Relaxed structures: P4/nmm TaMoN(001) on Fm-3m BaTe(100)

5 cells of TaMoN(001) on 2 of BaTe(100), with [2-10] along [001]; the film is strained by +2.2% and +2.2% in the plane and −1.2% along its normal. The learned potential PET-MAD placed the film on the substrate, for up to three pairs of terminations. DFT then relaxed up to 6 Å on each side of the interface, with the rest of the substrate held and the rest of the film rigid, and the same atoms of each slab alone.

The interface (12 Ba, 20 Mo, 20 N, 20 Ta and 12 Te atoms), relaxed in r2SCAN+rVV10:
84
Lattice="4.9642 4.9642 0 -4.9642 4.9642 0 0 0 48" pbc="T T F"
Te 0.005 0.005 7.088
Te 0.005 4.969 7.088
Ba -2.476 2.485 7.168
Ba -2.476 7.449 7.168
Ba 0.006 0.006 10.569
Te -2.478 2.489 10.589
Te 2.486 2.489 10.589
Ba 0.006 4.97 10.569
Te 0 0 14.091
Ba -2.482 2.482 14.091
Ba 2.482 2.482 14.091
Te 0 4.964 14.091
Ba 0 0 17.601
Te -2.482 2.482 17.601
Te 2.482 2.482 17.601
Ba 0 4.964 17.601
Te -0.013 0.018 21.102
Te 0.021 4.937 21.102
Ba -2.459 7.426 21.108
Ba 2.468 7.458 21.109
Ba 0.053 0.062 24.596
Ba -0.037 4.886 24.595
Te -2.383 7.351 24.595
Te 2.399 7.525 24.595
N -0.936 4.45 27.41
N -3.998 5.429 27.41
N 3.013 6.389 27.55
N 0.015 7.42 27.476
N 1.982 3.488 27.554
Ta -2.934 3.421 27.718
Ta -2.001 6.457 27.722
Ta 0.015 2.458 27.856
Ta 3.968 4.401 27.903
Ta 1.029 5.476 27.904
Mo -0.992 4.451 29.6
Mo -3.941 5.426 29.599
Mo 0.016 7.421 29.637
Mo 1.996 3.437 29.675
Mo 2.999 6.441 29.673
Mo 0.015 2.457 31.125
Mo -2.963 3.459 31.122
Mo 3.996 4.441 31.13
Mo 1 5.437 31.13
Mo -1.97 6.419 31.122
Ta 2.001 3.45 32.958
Ta -0.978 4.442 32.958
Ta -3.956 5.435 32.958
Ta 2.994 6.428 32.958
Ta 0.015 7.421 32.958
N 0.015 2.455 33.294
N -2.964 3.448 33.294
N 3.986 4.441 33.294
N 1.008 5.434 33.294
N -1.971 6.427 33.294
N 2 3.449 35.183
N -0.978 4.442 35.183
N -3.957 5.435 35.183
N 2.993 6.428 35.183
N 0.015 7.421 35.183
Ta 0.015 2.457 35.52
Ta -2.963 3.45 35.52
Ta 3.987 4.443 35.52
Ta 1.008 5.436 35.52
Ta -1.97 6.428 35.52
Mo 1.995 3.444 37.342
Mo -0.984 4.437 37.342
Mo -3.962 5.43 37.342
Mo 2.987 6.423 37.342
Mo 0.009 7.416 37.342
Mo 0.011 2.451 38.803
Mo -2.967 3.444 38.803
Mo 3.983 4.437 38.803
Mo 1.004 5.43 38.803
Mo -1.974 6.423 38.803
Ta 1.996 3.442 40.601
Ta -0.982 4.435 40.601
Ta -3.961 5.428 40.601
Ta 2.989 6.421 40.601
Ta 0.011 7.414 40.601
N 0.01 2.448 40.967
N -2.968 3.441 40.967
N 3.982 4.433 40.967
N 1.003 5.426 40.967
N -1.975 6.419 40.967

The strained slab of P4/nmm TaMoN(001) alone (20 Mo, 20 N and 20 Ta atoms), relaxed in r2SCAN+rVV10:
60
Lattice="4.9642 4.9642 0 -4.9642 4.9642 0 0 0 26.88" pbc="T T F"
N 2.002 3.456 6.665
N -0.976 4.448 6.665
N -3.955 5.441 6.665
N 2.995 6.434 6.665
N 0.017 7.427 6.665
Ta 0.017 2.463 7.047
Ta -2.962 3.456 7.047
Ta 3.988 4.449 7.047
Ta 1.01 5.441 7.047
Ta -1.969 6.434 7.047
Mo 2.003 3.456 8.842
Mo -0.976 4.449 8.842
Mo -3.954 5.441 8.842
Mo 2.995 6.434 8.842
Mo 0.017 7.427 8.842
Mo 0.017 2.463 10.326
Mo -2.962 3.456 10.326
Mo 3.988 4.449 10.326
Mo 1.01 5.441 10.326
Mo -1.969 6.434 10.326
Ta 2.002 3.456 12.16
Ta -0.976 4.449 12.16
Ta -3.955 5.442 12.16
Ta 2.995 6.435 12.16
Ta 0.017 7.428 12.16
N 0.016 2.462 12.495
N -2.962 3.455 12.495
N 3.988 4.448 12.495
N 1.009 5.441 12.495
N -1.969 6.434 12.495
N 2.002 3.456 14.385
N -0.977 4.449 14.385
N -3.955 5.442 14.385
N 2.995 6.434 14.385
N 0.016 7.427 14.385
Ta 0.017 2.464 14.722
Ta -2.962 3.457 14.722
Ta 3.988 4.449 14.722
Ta 1.01 5.442 14.722
Ta -1.969 6.435 14.722
Mo 1.996 3.451 16.544
Mo -0.982 4.444 16.544
Mo -3.961 5.437 16.544
Mo 2.989 6.429 16.544
Mo 0.01 7.422 16.544
Mo 0.013 2.458 18.004
Mo -2.966 3.451 18.004
Mo 3.984 4.444 18.004
Mo 1.006 5.436 18.004
Mo -1.973 6.429 18.004
Ta 1.998 3.449 19.803
Ta -0.981 4.442 19.803
Ta -3.959 5.435 19.803
Ta 2.991 6.427 19.803
Ta 0.012 7.42 19.803
N 0.012 2.454 20.169
N -2.967 3.447 20.169
N 3.983 4.44 20.169
N 1.005 5.433 20.169
N -1.974 6.426 20.169
